Relaxed surfaces of Fe10V5Ga4Si (I4/m)

Miller indices refer to the conventional cell with roughly a = 9.1 Å, c = 5.8 Å. A slab's termination, or an adsorbate's site, needn't be the most stable one. Unless it was free, the lattice is the bulk crystal's, which may come from another functional.

A (110) slab (40 Fe, 16 Ga, 4 Si and 20 V atoms, net moment 1.9 μB), relaxed in r2SCAN:
80
Lattice="5.7903 0 0 0 12.7751 0 0 0 27.4543" pbc="T T F"
Fe 1.626 9.715 7.349
Fe 4.164 9.715 7.349
Ga 2.895 7.559 7.837
Ga 0 1.213 7.977
V 0 7.841 7.991
V 2.895 1.201 8.069
Fe 1.563 12.099 8.51
Fe 4.228 12.099 8.51
Fe 1.354 5.691 8.579
Fe 4.436 5.691 8.579
Ga 2.895 3.757 9.094
V 0 3.756 9.171
Ga 0 10.24 9.26
V 2.895 10.169 9.345
Fe 1.509 1.788 9.846
Fe 4.281 1.788 9.846
Fe 1.412 8.235 9.859
Fe 4.379 8.235 9.859
V 2.895 6.325 10.487
V 0 12.69 10.527
Si 0 6.344 10.565
Si 2.895 12.704 10.554
Fe 1.414 4.408 11.062
Fe 4.376 4.408 11.062
Fe 1.464 10.815 11.181
Fe 4.326 10.815 11.181
Ga 0 2.451 11.763
V 2.895 2.467 11.778
V 0 8.864 11.82
Ga 2.895 8.85 11.821
Fe 1.456 0.527 12.391
Fe 4.335 0.527 12.391
Fe 1.431 6.921 12.422
Fe 4.359 6.921 12.422
Ga 2.895 5.001 13.05
V 0 5.003 13.065
Ga 0 11.394 13.122
V 2.895 11.389 13.104
Fe 1.447 3.076 13.696
Fe 4.343 3.076 13.696
Fe 1.448 9.455 13.758
Fe 4.342 9.455 13.758
Ga 2.895 1.137 14.333
V 0 1.142 14.351
Ga 0 7.529 14.405
V 2.895 7.528 14.39
Fe 1.464 5.61 15.032
Fe 4.326 5.61 15.032
Fe 1.439 12.004 15.063
Fe 4.351 12.004 15.063
Ga 0 3.681 15.633
V 2.895 3.667 15.635
V 0 10.064 15.676
Ga 2.895 10.08 15.691
Fe 1.431 1.716 16.273
Fe 4.36 1.716 16.273
Fe 1.481 8.122 16.392
Fe 4.309 8.122 16.392
Si 2.895 6.187 16.889
Si 0 12.602 16.901
V 2.895 12.616 16.927
V 0 6.206 16.967
Fe 1.483 4.296 17.595
Fe 4.307 4.296 17.595
Fe 1.386 10.743 17.608
Fe 4.404 10.743 17.608
V 0 2.362 18.109
Ga 2.895 2.291 18.194
V 2.895 8.775 18.283
Ga 0 8.773 18.36
Fe 1.332 0.432 18.944
Fe 4.458 0.432 18.944
Fe 1.541 6.839 18.875
Fe 4.249 6.839 18.875
V 0 11.33 19.385
V 2.895 4.689 19.464
Ga 2.895 11.318 19.477
Ga 0 4.972 19.618
Fe 1.269 2.816 20.105
Fe 4.521 2.816 20.105

A (110) slab (20 Fe, 8 Ga, 2 Si and 10 V atoms, net moment 0.8 μB), relaxed in r2SCAN with the first 16 atoms held:
40
Lattice="5.7903 0 0 2.8952 6.3875 0 0 0 26.8121" pbc="T T F"
Fe 4.37 4.412 11.141
Fe 7.211 4.412 11.141
V 2.895 2.465 11.789
Ga 5.79 2.454 11.788
Fe 1.475 0.529 12.404
Fe 4.316 0.529 12.404
Ga 2.895 5.007 13.079
V 5.79 5.004 13.085
Fe 1.448 3.072 13.727
Fe 4.342 3.072 13.727
Ga 2.895 1.137 14.375
V 5.79 1.14 14.369
Fe 4.316 5.614 15.05
Fe 7.265 5.614 15.05
V 2.895 3.678 15.665
Ga 5.79 3.689 15.667
Fe 4.504 3.282 7.314
Fe 7.077 3.282 7.314
Ga 5.79 1.157 7.81
V 2.895 1.344 8.012
Fe 4.433 5.678 8.501
Fe 7.148 5.678 8.501
Ga 2.895 3.804 9.234
V 5.79 3.77 9.299
Fe 1.481 1.806 9.839
Fe 4.309 1.806 9.839
V 2.895 6.306 10.46
Si 5.79 6.304 10.526
Fe 1.417 1.737 16.366
Fe 4.373 1.737 16.366
Si 2.895 6.192 16.899
V 5.79 6.217 16.916
Fe 4.28 4.322 17.597
Fe 7.3 4.322 17.597
V 5.79 2.367 18.249
Ga 2.895 2.349 18.345
Fe 1.369 0.417 18.855
Fe 4.421 0.417 18.855
V 2.895 4.869 19.371
Ga 5.79 4.899 19.457

A (130) slab (40 Fe, 16 Ga, 4 Si and 20 V atoms, net moment 1 μB), relaxed in r2SCAN with the first 32 atoms held:
80
Lattice="5.7903 0 0 -2.8952 14.3182 0 0 0 25.7577" pbc="T T F"
Si 0 8.548 10.742
V 2.895 8.548 10.742
Fe -1.42 10.524 11.019
Fe 1.42 10.524 11.019
Ga 0 12.564 11.328
V 2.895 12.56 11.323
Fe 1.421 0.249 11.635
Fe 4.37 0.249 11.635
V 0 2.265 11.884
Ga 2.895 2.259 11.893
Fe 1.447 4.274 12.18
Fe 4.343 4.274 12.18
V 0 6.283 12.477
Ga 2.895 6.289 12.467
Fe -1.421 8.299 12.725
Fe 1.421 8.299 12.725
V 0 10.306 13.038
Ga 2.895 10.302 13.032
Fe -1.475 12.341 13.342
Fe 1.475 12.341 13.342
Si 0 0 13.618
V 2.895 0 13.618
Fe 1.42 1.977 13.895
Fe 4.37 1.977 13.895
Ga 0 4.016 14.205
V 2.895 4.012 14.199
Fe 1.475 6.02 14.512
Fe 4.316 6.02 14.512
Ga 0 8.029 14.769
V 2.895 8.035 14.76
Fe -1.448 10.044 15.057
Fe 1.448 10.044 15.057
Ga 0 13.081 7.332
V 2.895 13.034 7.438
Fe 1.475 0.812 7.583
Fe 4.315 0.812 7.583
V 0 2.731 7.939
Si 2.895 2.786 7.894
Fe 1.479 4.786 8.104
Fe 4.311 4.786 8.104
Ga 2.895 6.851 8.334
V 0 6.753 8.539
Fe -1.393 8.829 8.726
Fe 1.393 8.829 8.726
V 0 10.812 9.049
Ga 2.895 10.789 8.957
Fe -1.485 12.82 9.284
Fe 1.485 12.82 9.284
Ga 0 0.506 9.621
V 2.895 0.509 9.638
Fe 1.459 2.51 9.842
Fe 4.332 2.51 9.842
Ga 0 4.517 10.168
V 2.895 4.523 10.168
Fe 1.426 6.555 10.426
Fe 4.364 6.555 10.426
Ga 0 12.077 15.325
V 2.895 12.069 15.357
Fe -1.473 14.091 15.651
Fe 1.473 14.091 15.651
V 0 1.775 15.928
Ga 2.895 1.778 15.885
Fe 1.472 3.796 16.248
Fe 4.318 3.796 16.248
V 0 5.757 16.439
Si 2.895 5.768 16.385
Fe -1.468 7.696 16.855
Fe 1.468 7.696 16.855
V 0 9.777 16.965
Ga 2.895 9.72 17.162
Fe -1.411 11.731 17.425
Fe 1.411 11.731 17.425
V 0 13.881 17.544
Ga 2.895 13.76 17.763
Fe 1.458 1.501 18
Fe 4.332 1.501 18
V 2.895 3.648 18.121
Ga 0 3.555 18.348
Fe 1.494 5.677 18.425
Fe 4.296 5.677 18.425

A (310) slab (40 Fe, 16 Ga, 4 Si and 20 V atoms, net moment 17.9 μB), relaxed in r2SCAN with the first 30 atoms held:
80
Lattice="5.7903 0 0 2.8952 14.4627 0 0 0 25.9308" pbc="T T F"
Ga 2.895 0.004 11.527
V 5.79 0.007 11.537
V 2.895 2.886 11.527
Ga 5.79 2.889 11.538
Ga 2.895 5.793 11.54
V 5.79 5.787 11.54
V 2.895 8.678 11.532
Si 5.79 8.678 11.532
Ga 2.895 11.563 11.524
V 5.79 11.569 11.524
Fe 4.37 7.26 12.937
Fe 7.211 7.26 12.937
Fe 4.37 10.104 12.932
Fe 7.211 10.104 12.932
Fe 1.475 1.466 12.98
Fe 4.316 1.466 12.98
Fe 1.475 4.311 12.975
Fe 4.316 4.311 12.975
Fe 4.342 13.017 12.956
Fe 7.238 13.017 12.956
V 2.895 0.002 14.387
Ga 5.79 0.008 14.387
Si 2.895 2.893 14.38
V 5.79 2.893 14.38
V 2.895 5.784 14.372
Ga 5.79 5.778 14.372
Ga 2.895 8.681 14.374
V 5.79 8.685 14.385
V 2.895 11.563 14.374
Ga 5.79 11.567 14.385
Fe 1.326 1.21 7.208
Fe 4.465 1.21 7.208
Fe 4.216 13.223 7.22
Fe 7.365 13.223 7.22
Ga 2.895 2.879 8.482
Ga 5.79 5.773 8.549
Ga 5.79 11.574 8.503
V 5.79 8.646 8.641
Ga 2.895 8.703 8.559
V 5.79 2.872 8.7
V 2.895 5.831 8.665
V 2.895 11.575 8.717
V 5.79 14.457 8.723
Si 2.895 14.458 8.855
Fe 1.47 4.353 10.022
Fe 4.32 4.353 10.022
Fe 4.368 7.256 10.046
Fe 7.213 7.256 10.046
Fe 4.389 10.084 10.05
Fe 7.192 10.084 10.05
Fe 1.438 1.479 10.071
Fe 4.352 1.479 10.071
Fe 4.331 12.981 10.075
Fe 7.249 12.981 10.075
Fe 1.48 1.513 15.815
Fe 4.31 1.513 15.815
Fe 4.327 12.999 15.782
Fe 7.253 12.999 15.782
Fe 1.453 4.325 15.877
Fe 4.337 4.325 15.877
Fe 4.366 7.231 15.906
Fe 7.215 7.231 15.906
Fe 4.325 10.104 15.857
Fe 7.256 10.104 15.857
Si 2.895 11.637 17.098
V 2.895 2.859 17.247
V 2.895 8.722 17.241
V 5.79 11.608 17.185
V 2.895 14.425 17.166
Ga 5.79 14.4 17.194
V 5.79 5.781 17.261
Ga 5.79 2.857 17.419
Ga 2.895 5.782 17.357
Ga 5.79 8.739 17.456
Fe 4.234 10.468 18.714
Fe 7.347 10.468 18.714
Fe 1.431 1.152 18.758
Fe 4.359 1.152 18.758
Fe 4.273 12.978 18.757
Fe 7.307 12.978 18.757

A (112) slab (40 Fe, 16 Ga, 4 Si and 20 V atoms, net moment 0.8 μB), relaxed in r2SCAN:
80
Lattice="7.013 0 0 -0.1483 12.8945 0 0 0 26.6155" pbc="T T F"
Fe 6.13 0.545 7.412
Ga 3.71 1.201 7.756
Fe -0.046 11.172 7.791
Fe 1.31 1.726 8.298
V 4.664 11.641 8.436
Ga 5.801 9.072 8.792
Fe 2.142 12.233 8.78
V 5.876 2.465 8.98
Fe 3.508 3.21 9.267
Fe 3.358 9.663 9.285
V 6.846 6.46 9.439
Si 0.069 0.011 9.578
Ga 1.083 3.893 9.769
Fe 4.767 0.621 9.942
Fe 4.631 7.113 9.874
V 1.049 10.297 9.934
Fe 5.725 4.636 10.338
Ga 2.192 7.688 10.305
V 2.377 1.286 10.443
Fe 5.726 11.001 10.417
V 3.361 5.162 10.912
Fe 6.872 8.33 10.939
Fe 0.005 1.918 10.975
Ga 3.368 11.592 10.959
Fe 0.991 5.803 11.43
V 4.549 9.034 11.444
Ga 4.654 2.591 11.491
Fe 1.037 12.213 11.502
Fe 2.266 3.2 11.965
Si 5.728 6.454 11.991
Fe 2.188 9.638 11.961
V 5.708 12.879 12.063
V 6.921 3.862 12.509
Fe 3.402 7.082 12.451
Ga 6.858 10.283 12.54
Fe 3.516 0.622 12.566
Fe 4.572 4.553 12.977
V 1.019 7.72 13.016
Ga 1.154 1.261 13.094
Fe 4.529 10.97 13.085
Ga 2.2 5.145 13.522
Fe 5.689 8.331 13.53
Fe 5.795 1.853 13.639
V 2.186 11.581 13.599
Fe 6.85 5.784 14.05
V 3.445 2.544 14.107
Ga 3.36 9.018 14.076
Fe 6.816 12.218 14.164
V 4.51 6.421 14.553
Si 4.49 12.847 14.624
Fe 1.088 3.206 14.651
Fe 1.017 9.663 14.655
Ga 5.713 3.815 15.125
Fe 2.168 7.087 15.114
Fe 2.363 0.603 15.186
V 5.669 10.267 15.172
Fe 3.348 4.488 15.64
V -0.008 1.244 15.704
Ga 6.85 7.708 15.657
Fe 3.346 10.97 15.677
V 0.976 5.12 16.173
Fe 4.492 8.299 16.198
Fe 4.641 1.77 16.278
Ga 1.013 11.612 16.311
Fe 5.599 5.785 16.674
V 2.156 9.004 16.681
Fe 5.587 12.188 16.742
Ga 2.27 2.513 16.846
Si 3.284 6.395 17.037
V 3.372 12.84 17.177
Fe 6.858 3.196 17.349
Fe 6.86 9.638 17.331
V 4.49 3.941 17.635
Fe 1.063 7.067 17.835
Ga 4.417 10.228 17.824
V 5.554 7.66 18.18
Fe 2.044 4.68 18.318
Fe 3.251 8.128 18.824
Ga 6.656 5.205 18.859
Fe 4.236 5.861 19.203
